Relaxed structures: F-43m ZnS(110) on Fm-3m NaI(110)

4 cells of ZnS(110) on 3 of NaI(110), with [1-10] along [1-1-2]; the film is strained by +2.9% and +2.9% in the plane and −1.9% along its normal. The learned potential PET-MAD placed the film on the substrate, for up to three pairs of terminations. DFT then relaxed up to 6 Å on each side of the interface, with the rest of the substrate held and the rest of the film rigid, and the same atoms of each slab alone.

The interface (24 I, 24 Na, 40 S and 40 Zn atoms), relaxed in r2SCAN+rVV10:
128
Lattice="4.512 6.3809 0 -9.0239 6.3809 0 0 0 50.4" pbc="T T F"
I -6.766 6.383 7.63
I -2.254 6.383 7.63
I 2.258 6.383 7.63
Na -2.259 3.196 7.889
Na 2.253 3.196 7.889
Na -2.259 9.577 7.889
Na -9.019 6.384 9.821
Na -4.507 6.384 9.821
Na 0.005 6.384 9.821
I -4.513 3.192 9.952
I -0.001 3.192 9.952
I -4.513 9.573 9.952
Na -2.256 3.19 12.172
Na 2.256 3.19 12.172
I -6.768 6.381 12.172
I -2.256 6.381 12.172
I 2.256 6.381 12.172
Na -2.256 9.571 12.172
Na 0 0 14.428
I -4.512 3.19 14.428
I 0 3.19 14.428
Na -4.512 6.381 14.428
Na 0 6.381 14.428
I -4.512 9.571 14.428
Na -2.256 3.19 16.684
Na 2.256 3.19 16.684
I -6.768 6.381 16.684
I -2.256 6.381 16.684
I 2.256 6.381 16.684
Na -2.256 9.571 16.684
I -0.003 3.197 18.801
Na -0.051 6.377 18.918
Na -8.916 6.399 18.956
Na -4.53 6.386 18.985
I -4.425 9.575 18.959
I -0.09 9.581 18.996
I 2.287 6.405 20.975
Na -6.69 9.575 21.004
Na -2.348 3.159 21.074
I -2.359 6.406 21.336
I -6.624 6.393 21.4
Na -2.3 9.598 21.479
I 0.026 3.227 22.867
Na 0.174 6.095 23.165
I -4.725 10.266 23.543
Na -0.365 0.454 23.561
Na -4.406 6.003 23.711
I 0.203 9.008 23.779
S -6.001 5.089 25.901
S 0.872 5.206 25.881
S -3.594 7.965 25.931
S -1.304 1.776 25.958
Zn -3.528 10.302 25.985
Zn 1.019 7.51 26.169
Zn -1.013 4.006 26.315
Zn -5.658 7.244 26.519
Zn -4.82 4.245 27.73
Zn 2.015 4.34 27.73
S -4.754 11.35 27.732
Zn -0.233 0.945 27.81
S -2.536 4.96 27.783
Zn -2.471 7.319 27.817
S -7.098 8.324 27.861
S -0.32 8.281 27.854
S -1.403 1.814 29.674
Zn -1.379 4.185 29.686
S 0.841 5.043 29.66
S -5.922 5.06 29.663
Zn -5.879 7.428 29.702
Zn 0.881 7.408 29.682
S -3.652 8.214 29.667
Zn -3.63 10.59 29.658
Zn -0.252 1.026 31.533
Zn -4.764 4.216 31.533
Zn 2.004 4.216 31.533
S -2.54 5.037 31.532
Zn -2.508 7.407 31.533
S -7.052 8.227 31.532
S -0.284 8.227 31.532
S -4.796 11.418 31.532
S -1.412 1.846 33.395
Zn -1.38 4.216 33.396
S -5.924 5.037 33.395
S 0.844 5.037 33.395
Zn -5.892 7.407 33.396
Zn 0.876 7.407 33.396
S -3.668 8.227 33.395
Zn -3.636 10.597 33.396
Zn -0.252 1.026 35.26
Zn -4.764 4.216 35.26
Zn 2.004 4.216 35.26
S -2.54 5.037 35.258
Zn -2.508 7.407 35.26
S -7.052 8.227 35.258
S -0.284 8.227 35.258
S -4.796 11.418 35.258
S -1.412 1.846 37.122
Zn -1.38 4.216 37.123
S -5.924 5.037 37.122
S 0.844 5.037 37.122
Zn -5.892 7.407 37.123
Zn 0.876 7.407 37.123
S -3.668 8.227 37.122
Zn -3.636 10.597 37.123
Zn -0.242 1.021 38.959
Zn -4.754 4.212 38.959
Zn 2.014 4.212 38.959
S -2.526 5.028 38.999
Zn -2.498 7.402 38.959
S -7.038 8.218 38.999
S -0.27 8.218 38.999
S -4.782 11.409 38.999
S -1.407 1.844 40.843
S -5.919 5.035 40.843
S 0.849 5.035 40.843
S -3.663 8.225 40.843
Zn -1.372 4.213 40.916
Zn -5.884 7.404 40.916
Zn 0.884 7.404 40.916
Zn -3.628 10.594 40.916
Zn 0.066 0.8 42.257
Zn -4.446 3.99 42.257
Zn 2.322 3.99 42.257
Zn -2.19 7.181 42.257
S -2.484 4.996 42.79
S -6.996 8.186 42.79
S -0.227 8.186 42.79
S -4.739 11.377 42.79

The strained slab of F-43m ZnS(110) alone (40 S and 40 Zn atoms), relaxed in r2SCAN+rVV10:
80
Lattice="4.512 6.3809 0 -9.0239 6.3809 0 0 0 30.24" pbc="T T F"
S -1.352 1.809 6.658
S -5.865 4.999 6.658
S 0.903 4.998 6.658
S -3.609 8.189 6.658
Zn -1.06 3.994 7.189
Zn -5.571 7.184 7.191
Zn 1.198 7.183 7.192
Zn -3.315 10.374 7.191
Zn -0.241 1.026 8.531
Zn -4.753 4.217 8.531
Zn 2.015 4.217 8.53
Zn -2.497 7.407 8.531
S -2.532 5.038 8.604
S -7.044 8.229 8.604
S -0.276 8.229 8.605
S -4.788 11.419 8.605
S -1.395 1.841 10.45
Zn -1.367 4.214 10.486
S -5.907 5.031 10.45
S 0.861 5.031 10.45
Zn -5.878 7.405 10.486
Zn 0.89 7.404 10.486
S -3.651 8.221 10.45
Zn -3.622 10.595 10.486
Zn -0.25 1.03 12.326
Zn -4.762 4.22 12.326
Zn 2.006 4.22 12.326
S -2.538 5.04 12.324
Zn -2.506 7.41 12.326
S -7.05 8.231 12.324
S -0.282 8.231 12.324
S -4.794 11.421 12.324
S -1.41 1.85 14.188
Zn -1.378 4.22 14.189
S -5.922 5.04 14.188
S 0.846 5.04 14.188
Zn -5.89 7.41 14.189
Zn 0.878 7.411 14.189
S -3.666 8.231 14.188
Zn -3.634 10.601 14.189
Zn -0.25 1.03 16.052
Zn -4.762 4.22 16.052
Zn 2.006 4.22 16.052
S -2.538 5.04 16.051
Zn -2.506 7.41 16.052
S -7.05 8.231 16.051
S -0.282 8.231 16.051
S -4.794 11.421 16.051
S -1.41 1.85 17.914
Zn -1.378 4.22 17.915
S -5.922 5.04 17.914
S 0.846 5.04 17.914
Zn -5.89 7.41 17.915
Zn 0.878 7.411 17.915
S -3.666 8.231 17.914
Zn -3.634 10.601 17.915
Zn -0.24 1.025 19.752
Zn -4.752 4.215 19.752
Zn 2.016 4.215 19.752
S -2.523 5.032 19.791
Zn -2.496 7.405 19.752
S -7.035 8.222 19.791
S -0.267 8.222 19.791
S -4.779 11.412 19.791
S -1.405 1.848 21.636
S -5.917 5.038 21.636
S 0.851 5.038 21.636
S -3.661 8.229 21.636
Zn -1.37 4.217 21.709
Zn -5.882 7.407 21.709
Zn 0.886 7.407 21.709
Zn -3.626 10.598 21.709
Zn 0.068 0.803 23.049
Zn -4.444 3.994 23.049
Zn 2.324 3.994 23.049
Zn -2.188 7.184 23.049
S -2.481 5 23.582
S -6.993 8.19 23.582
S -0.225 8.19 23.582
S -4.737 11.38 23.582
